Relaxed structures from a DFT study of As on Si's site at the 30° Shockley partial in Si (Fd-3m)

They can include metastable forms and reference structures, such as a clean host or a free molecule. Learned potentials proposed many of the starting structures, and made any amorphous part.

The defect in the perfect supercell (AsSi575, charge -1), relaxed in r2SCAN:
576
Lattice="20.0042 -18.8602 0 20.0042 18.8602 0 0 0 15.3993" pbc="T T T"
Si 20.004 -16.504 -0.001
Si 22.227 -15.718 0.001
Si 15.558 -13.36 -0.001
Si 22.227 -13.36 0.001
Si 17.781 -12.575 0
Si 24.45 -12.575 0.002
Si 11.113 -10.217 -0.001
Si 17.781 -10.217 0.001
Si 24.448 -10.217 0.003
Si 13.336 -9.431 0
Si 20.004 -9.431 0.002
Si 26.672 -9.432 0.005
Si 13.336 -7.074 0
Si 20.003 -7.074 0.002
Si 26.666 -7.076 0
Si 8.89 -6.288 -0.001
Si 15.559 -6.288 0.001
Si 22.226 -6.287 0.003
Si 28.887 -6.278 0.02
Si 8.891 -3.93 0
Si 15.559 -3.931 0.002
Si 22.225 -3.93 0.002
Si 28.885 -3.924 0.001
Si 35.568 -3.924 0.004
Si 4.446 -3.145 -0.001
Si 11.114 -3.145 0.001
Si 17.781 -3.145 0.002
Si 24.447 -3.143 0.002
Si 31.107 -3.145 0.014
Si 4.446 -0.787 -0.001
Si 11.114 -0.788 0.002
Si 17.781 -0.788 0.002
Si 24.447 -0.786 0
Si 6.669 -0.002 0.001
Si 13.337 -0.003 0.002
Si 20.004 -0.002 0.002
Si 26.669 0 0
Si 33.34 -0.001 -0.001
Si 6.668 2.356 0.002
Si 13.337 2.355 0.003
Si 20.004 2.356 0.001
Si 8.892 3.14 0.002
Si 15.559 3.14 0.003
Si 22.226 3.142 0
Si 8.89 5.497 0.004
Si 15.561 5.497 0.003
Si 22.227 5.5 -0.001
Si 11.114 6.278 0.004
Si 17.783 6.284 0
Si 11.111 8.636 0.008
Si 17.786 8.64 0
Si 26.672 11.787 -0.002
Si 13.371 11.76 0.057
Si 18.893 -15.718 1.924
Si 18.893 -13.361 1.925
Si 25.561 -13.361 1.927
Si 14.447 -12.575 1.924
Si 21.116 -12.575 1.926
Si 14.448 -10.217 1.924
Si 21.115 -10.217 1.927
Si 27.781 -10.219 1.93
Si 10.002 -9.431 1.923
Si 16.67 -9.432 1.926
Si 23.337 -9.431 1.928
Si 10.003 -7.074 1.924
Si 16.67 -7.074 1.926
Si 23.337 -7.074 1.927
Si 30 -7.078 1.934
Si 12.225 -6.289 1.925
Si 18.892 -6.288 1.927
Si 25.558 -6.286 1.928
Si 32.215 -6.279 1.937
Si 5.557 -3.931 1.924
Si 12.226 -3.931 1.926
Si 18.892 -3.93 1.927
Si 25.556 -3.929 1.927
Si 32.231 -3.924 1.931
Si 7.78 -3.145 1.925
Si 14.448 -3.145 1.927
Si 21.114 -3.144 1.927
Si 27.777 -3.141 1.93
Si 34.454 -3.14 1.927
Si 1.112 -0.787 1.923
Si 7.781 -0.788 1.926
Si 14.448 -0.788 1.927
Si 21.114 -0.787 1.927
Si 27.779 -0.784 1.924
Si 34.452 -0.783 1.924
Si 3.335 -0.002 1.924
Si 10.003 -0.003 1.927
Si 16.67 -0.002 1.927
Si 23.336 0 1.926
Si 30.002 -0.002 1.924
Si 36.676 0 1.923
Si 3.334 2.356 1.925
Si 10.003 2.355 1.928
Si 16.67 2.356 1.927
Si 23.337 2.357 1.925
Si 30.005 2.356 1.922
Si 36.674 2.357 1.923
Si 5.557 3.141 1.926
Si 12.226 3.14 1.928
Si 18.892 3.142 1.926
Si 25.559 3.143 1.924
Si 32.228 3.142 1.923
Si 12.226 5.497 1.929
Si 18.893 5.499 1.926
Si 25.56 5.501 1.923
Si 32.228 5.5 1.923
Si 7.779 6.284 1.929
Si 14.447 6.283 1.926
Si 21.116 6.286 1.924
Si 27.783 6.286 1.923
Si 14.451 8.643 1.931
Si 21.116 8.643 1.924
Si 27.784 8.643 1.923
Si 9.999 9.425 1.931
Si 16.672 9.428 1.923
Si 23.339 9.429 1.923
Si 16.669 11.784 1.927
Si 23.338 11.787 1.923
Si 18.894 12.573 1.92
Si 25.561 12.572 1.923
Si 18.895 14.93 1.923
Si 21.117 15.715 1.923
Si 20.004 -16.503 3.849
Si 15.559 -13.36 3.849
Si 17.782 -12.575 3.85
Si 11.113 -10.217 3.848
Si 13.336 -9.431 3.849
Si 8.891 -6.288 3.849
Si 8.891 -3.931 3.85
Si 35.565 -3.929 3.85
Si 4.446 -3.145 3.849
Si 4.446 -0.787 3.849
Si 31.117 -0.784 3.848
Si 37.787 -0.786 3.848
Si 0.001 -0.001 3.848
Si 26.67 0 3.849
Si 33.339 0 3.848
Si 26.671 2.358 3.848
Si 33.34 2.358 3.847
Si 22.226 3.142 3.85
Si 28.894 3.142 3.847
Si 35.562 3.143 3.848
Si 22.227 5.5 3.849
Si 28.894 5.5 3.847
Si 17.782 6.285 3.85
Si 24.449 6.286 3.848
Si 31.117 6.286 3.848
Si 17.783 8.642 3.849
Si 24.45 8.643 3.848
Si 20.005 9.429 3.848
Si 26.672 9.429 3.848
Si 20.003 11.786 3.847
Si 26.673 11.786 3.848
Si 15.559 12.574 3.849
Si 22.226 12.573 3.847
Si 22.228 14.93 3.848
Si 17.783 15.717 3.847
Si 22.227 -15.718 3.85
Si 22.227 -13.361 3.851
Si 24.45 -12.575 3.852
Si 17.781 -10.217 3.85
Si 24.448 -10.217 3.852
Si 20.004 -9.431 3.852
Si 26.671 -9.432 3.854
Si 13.336 -7.074 3.85
Si 20.003 -7.073 3.852
Si 26.669 -7.075 3.853
Si 15.559 -6.288 3.851
Si 22.226 -6.288 3.852
Si 28.89 -6.286 3.855
Si 15.559 -3.931 3.852
Si 22.225 -3.93 3.852
Si 28.892 -3.929 3.85
Si 11.114 -3.145 3.851
Si 17.781 -3.145 3.852
Si 24.447 -3.144 3.852
Si 31.113 -3.142 3.851
Si 11.114 -0.788 3.852
Si 17.781 -0.787 3.852
Si 24.448 -0.787 3.85
Si 6.669 -0.002 3.85
Si 13.337 -0.003 3.852
Si 20.004 -0.002 3.852
Si 6.668 2.356 3.851
Si 13.337 2.355 3.853
Si 20.004 2.356 3.851
Si 8.891 3.14 3.852
Si 15.559 3.142 3.852
Si 8.89 5.498 3.853
Si 15.56 5.499 3.852
Si 11.113 6.283 3.853
Si 11.113 8.64 3.854
Si 13.334 9.427 3.851
Si 13.341 11.783 3.851
Si 18.893 -15.718 5.774
Si 18.893 -13.36 5.775
Si 25.561 -13.361 5.777
Si 14.447 -12.575 5.773
Si 21.116 -12.575 5.776
Si 14.448 -10.217 5.774
Si 21.115 -10.217 5.777
Si 27.782 -10.218 5.777
Si 10.002 -9.432 5.773
Si 16.67 -9.432 5.775
Si 23.337 -9.431 5.777
Si 10.003 -7.074 5.774
Si 16.671 -7.074 5.776
Si 23.337 -7.074 5.777
Si 30.004 -7.075 5.776
Si 12.225 -6.289 5.775
Si 18.893 -6.288 5.777
Si 25.558 -6.286 5.777
Si 32.224 -6.284 5.774
Si 5.558 -3.931 5.773
Si 12.226 -3.931 5.776
Si 18.892 -3.931 5.777
Si 25.558 -3.929 5.776
Si 32.229 -3.928 5.772
Si 7.78 -3.146 5.774
Si 14.448 -3.145 5.777
Si 21.114 -3.144 5.777
Si 27.779 -3.142 5.774
Si 34.451 -3.142 5.772
Si 1.113 -0.787 5.773
Si 7.78 -0.788 5.775
Si 14.448 -0.788 5.777
Si 21.114 -0.787 5.776
Si 27.781 -0.785 5.774
Si 34.452 -0.785 5.772
Si 3.335 -0.002 5.774
Si 10.003 -0.002 5.776
Si 16.67 -0.001 5.777
Si 23.336 0 5.775
Si 30.003 0.001 5.772
Si 36.675 0 5.772
Si 3.335 2.356 5.775
Si 10.003 2.355 5.777
Si 16.67 2.357 5.777
Si 23.337 2.357 5.774
Si 30.005 2.358 5.772
Si 36.675 2.357 5.773
Si 5.557 3.141 5.776
Si 12.225 3.14 5.777
Si 18.892 3.142 5.775
Si 25.559 3.143 5.773
Si 32.228 3.143 5.772
Si 12.225 5.498 5.777
Si 18.893 5.5 5.775
Si 25.56 5.5 5.773
Si 32.229 5.5 5.773
Si 7.779 6.284 5.777
Si 14.447 6.285 5.776
Si 21.115 6.286 5.774
Si 27.783 6.285 5.772
Si 14.448 8.642 5.775
Si 21.115 8.643 5.773
Si 27.784 8.643 5.773
Si 9.999 9.429 5.777
Si 16.67 9.429 5.774
Si 23.338 9.429 5.772
Si 16.671 11.786 5.773
Si 23.338 11.786 5.772
Si 18.893 12.573 5.772
Si 25.561 12.572 5.772
Si 18.894 14.93 5.772
Si 21.117 15.716 5.772
Si 20.005 -16.503 7.699
Si 22.227 -15.718 7.7
Si 15.559 -13.36 7.699
Si 22.227 -13.36 7.701
Si 17.782 -12.574 7.7
Si 24.45 -12.575 7.702
Si 11.113 -10.217 7.698
Si 17.782 -10.217 7.7
Si 24.448 -10.217 7.702
Si 13.336 -9.431 7.699
Si 20.004 -9.431 7.702
Si 26.671 -9.431 7.701
Si 13.336 -7.074 7.7
Si 20.004 -7.073 7.702
Si 26.669 -7.074 7.701
Si 8.891 -6.288 7.699
Si 15.559 -6.288 7.701
Si 22.227 -6.288 7.703
Si 28.89 -6.285 7.697
Si 8.891 -3.93 7.7
Si 15.559 -3.931 7.702
Si 22.225 -3.93 7.702
Si 28.893 -3.928 7.699
Si 35.566 -3.928 7.694
Si 4.446 -3.145 7.698
Si 11.114 -3.145 7.701
Si 17.781 -3.145 7.702
Si 24.447 -3.144 7.7
Si 31.114 -3.141 7.693
Si 4.446 -0.787 7.699
Si 11.114 -0.788 7.701
Si 17.781 -0.788 7.702
Si 24.448 -0.786 7.699
Si 31.117 -0.784 7.696
Si 37.787 -0.786 7.696
Si 0.001 -0.001 7.697
Si 6.669 -0.002 7.7
Si 13.337 -0.002 7.702
Si 20.003 -0.001 7.701
Si 26.67 0 7.698
Si 33.339 0.001 7.695
Si 6.668 2.356 7.701
Si 13.337 2.356 7.702
Si 20.004 2.356 7.7
Si 26.671 2.358 7.698
Si 33.34 2.358 7.697
Si 8.891 3.141 7.702
Si 15.559 3.143 7.702
Si 22.226 3.142 7.699
Si 28.894 3.142 7.697
Si 35.563 3.143 7.698
Si 8.891 5.498 7.702
Si 15.559 5.501 7.701
Si 22.227 5.5 7.698
Si 28.894 5.5 7.698
Si 11.114 6.283 7.702
Si 17.782 6.285 7.7
Si 24.449 6.286 7.698
Si 31.117 6.286 7.698
Si 11.114 8.641 7.699
Si 17.783 8.642 7.698
Si 24.45 8.644 7.697
Si 13.335 9.428 7.7
Si 20.005 9.429 7.698
Si 26.672 9.429 7.697
Si 13.341 11.783 7.697
Si 20.005 11.786 7.696
Si 26.672 11.787 7.698
Si 15.56 12.575 7.696
Si 22.227 12.573 7.697
Si 22.228 14.93 7.697
Si 17.783 15.717 7.696
Si 18.894 -15.718 9.623
Si 18.893 -13.36 9.625
Si 25.561 -13.361 9.626
Si 14.447 -12.575 9.623
Si 21.116 -12.575 9.626
Si 14.448 -10.217 9.624
Si 21.116 -10.217 9.626
Si 27.781 -10.219 9.625
Si 10.002 -9.432 9.623
Si 16.67 -9.432 9.625
Si 23.338 -9.431 9.627
Si 10.002 -7.074 9.624
Si 16.67 -7.074 9.626
Si 23.338 -7.073 9.628
Si 30.001 -7.078 9.618
Si 12.225 -6.289 9.625
Si 18.892 -6.288 9.627
Si 25.56 -6.285 9.626
Si 32.216 -6.277 9.612
Si 5.558 -3.931 9.623
Si 12.226 -3.931 9.626
Si 18.892 -3.931 9.627
Si 25.557 -3.928 9.625
Si 32.231 -3.923 9.615
Si 7.78 -3.145 9.624
Si 14.448 -3.145 9.626
Si 21.114 -3.144 9.626
Si 27.778 -3.14 9.62
Si 34.454 -3.14 9.617
Si 1.112 -0.787 9.623
Si 7.781 -0.788 9.625
Si 14.448 -0.788 9.626
Si 21.114 -0.787 9.626
Si 27.78 -0.783 9.623
Si 34.453 -0.783 9.62
Si 3.336 -0.002 9.624
Si 10.003 -0.002 9.626
Si 16.67 -0.002 9.626
Si 23.336 0 9.624
Si 30.003 -0.001 9.621
Si 36.676 0 9.621
Si 3.335 2.356 9.625
Si 10.003 2.356 9.627
Si 16.671 2.356 9.626
Si 23.337 2.357 9.624
Si 30.005 2.357 9.623
Si 36.675 2.357 9.622
Si 5.557 3.141 9.626
Si 12.226 3.141 9.627
Si 18.893 3.142 9.625
Si 25.559 3.143 9.623
Si 32.228 3.143 9.622
Si 12.226 5.498 9.626
Si 18.893 5.499 9.624
Si 25.56 5.501 9.623
Si 32.228 5.5 9.623
Si 7.779 6.284 9.626
Si 14.448 6.284 9.628
Si 21.116 6.286 9.623
Si 27.783 6.286 9.622
Si 14.45 8.645 9.621
Si 21.116 8.643 9.622
Si 27.784 8.643 9.622
Si 9.999 9.425 9.622
Si 16.672 9.428 9.625
Si 23.339 9.429 9.622
Si 16.671 11.784 9.617
Si 23.339 11.787 9.621
Si 18.895 12.573 9.622
Si 25.562 12.572 9.622
Si 18.895 14.931 9.62
Si 21.118 15.716 9.622
Si 20.005 -16.503 11.549
Si 22.228 -15.718 11.55
Si 15.558 -13.36 11.548
Si 17.781 -12.575 11.549
Si 11.113 -10.217 11.548
Si 13.336 -9.431 11.549
Si 8.891 -6.288 11.549
Si 28.89 -6.278 11.534
Si 8.891 -3.931 11.549
Si 28.886 -3.923 11.547
Si 35.569 -3.924 11.54
Si 4.446 -3.145 11.548
Si 24.447 -3.143 11.55
Si 31.106 -3.142 11.53
Si 4.446 -0.787 11.549
Si 24.447 -0.786 11.549
Si 31.118 -0.781 11.549
Si 37.788 -0.785 11.545
Si 0.002 -0.001 11.548
Si 6.669 -0.001 11.55
Si 26.669 0.001 11.547
Si 33.34 0 11.544
Si 20.004 2.356 11.55
Si 26.671 2.358 11.548
Si 33.34 2.358 11.547
Si 22.226 3.142 11.549
Si 28.893 3.143 11.547
Si 35.562 3.142 11.547
Si 22.227 5.5 11.548
Si 28.894 5.501 11.547
Si 17.784 6.284 11.55
Si 24.449 6.286 11.548
Si 31.117 6.286 11.548
Si 11.111 8.637 11.545
Si 17.786 8.641 11.547
Si 24.45 8.643 11.547
Si 20.007 9.429 11.547
Si 26.672 9.429 11.547
Si 13.374 11.765 11.49
Si 20.008 11.785 11.545
Si 26.673 11.787 11.548
Si 22.229 12.573 11.546
Si 22.229 14.93 11.547
Si 17.788 15.718 11.545
Si 22.227 -13.36 11.551
Si 24.45 -12.575 11.551
Si 17.781 -10.217 11.55
Si 24.449 -10.217 11.552
Si 20.004 -9.431 11.551
Si 26.672 -9.432 11.55
Si 13.336 -7.074 11.55
Si 20.003 -7.074 11.552
Si 26.669 -7.076 11.554
Si 15.559 -6.288 11.551
Si 22.226 -6.287 11.552
Si 15.559 -3.931 11.551
Si 22.225 -3.93 11.551
Si 11.114 -3.145 11.55
Si 17.781 -3.145 11.551
Si 11.114 -0.788 11.551
Si 17.781 -0.787 11.551
Si 13.337 -0.002 11.552
Si 20.004 -0.001 11.551
Si 6.669 2.356 11.551
Si 13.337 2.355 11.552
Si 8.892 3.141 11.552
Si 15.56 3.14 11.551
Si 8.89 5.499 11.552
Si 15.562 5.497 11.55
Si 11.114 6.28 11.552
Si 13.335 9.411 11.555
Si 15.579 12.582 11.551
Si 18.892 -15.72 13.473
Si 18.892 -13.361 13.474
Si 25.562 -13.359 13.476
Si 14.447 -12.575 13.473
Si 21.115 -12.575 13.476
Si 14.447 -10.217 13.474
Si 21.115 -10.218 13.476
Si 27.779 -10.215 13.477
Si 10.002 -9.431 13.473
Si 16.67 -9.432 13.475
Si 23.338 -9.431 13.476
Si 10.002 -7.074 13.474
Si 16.67 -7.074 13.476
Si 23.336 -7.074 13.477
Si 29.937 -7.094 13.478
Si 12.225 -6.289 13.475
Si 18.892 -6.288 13.476
Si 25.558 -6.285 13.476
As 32.228 -6.289 13.473
Si 5.558 -3.931 13.473
Si 12.225 -3.931 13.475
Si 18.892 -3.93 13.476
Si 25.555 -3.928 13.475
Si 32.226 -3.861 13.47
Si 7.78 -3.145 13.474
Si 14.448 -3.145 13.476
Si 21.114 -3.144 13.476
Si 27.776 -3.14 13.474
Si 34.469 -3.145 13.471
Si 1.113 -0.787 13.472
Si 7.78 -0.788 13.475
Si 14.448 -0.788 13.476
Si 21.114 -0.787 13.476
Si 27.779 -0.783 13.473
Si 34.448 -0.783 13.471
Si 3.336 -0.001 13.474
Si 10.003 -0.002 13.476
Si 16.67 -0.002 13.477
Si 23.336 0 13.475
Si 30.002 0 13.472
Si 36.676 -0.003 13.471
Si 3.335 2.357 13.475
Si 10.003 2.355 13.477
Si 16.671 2.356 13.476
Si 23.336 2.357 13.474
Si 30.005 2.358 13.472
Si 36.673 2.355 13.473
Si 5.558 3.143 13.476
Si 12.226 3.139 13.477
Si 18.893 3.141 13.475
Si 25.559 3.143 13.473
Si 32.228 3.142 13.472
Si 12.226 5.498 13.477
Si 18.894 5.499 13.475
Si 25.56 5.501 13.473
Si 32.228 5.5 13.473
Si 7.782 6.284 13.478
Si 14.449 6.279 13.476
Si 21.116 6.285 13.473
Si 27.783 6.286 13.472
Si 14.455 8.637 13.475
Si 21.117 8.643 13.472
Si 27.783 8.643 13.472
Si 10.007 9.413 13.477
Si 16.676 9.425 13.474
Si 23.339 9.429 13.472
Si 16.68 11.782 13.472
Si 23.339 11.786 13.472
Si 18.901 12.574 13.471
Si 25.562 12.572 13.472
Si 18.895 14.931 13.471
Si 21.119 15.716 13.472
Si 31.118 -0.783 15.394
Si 37.787 -0.785 15.397
Si 0.001 -0.001 15.397
Si 26.671 2.358 15.398
Si 33.339 2.358 15.397
Si 28.893 3.142 15.397
Si 35.562 3.142 15.398
Si 28.894 5.5 15.397
Si 24.449 6.286 15.397
Si 31.117 6.286 15.397
Si 24.45 8.643 15.397
Si 13.335 9.408 15.396
Si 20.007 9.428 15.397
Si 26.672 9.429 15.397
Si 20.008 11.785 15.397
Si 15.576 12.581 15.392
Si 22.228 12.573 15.397
Si 22.228 14.93 15.397
Si 17.787 15.718 15.397
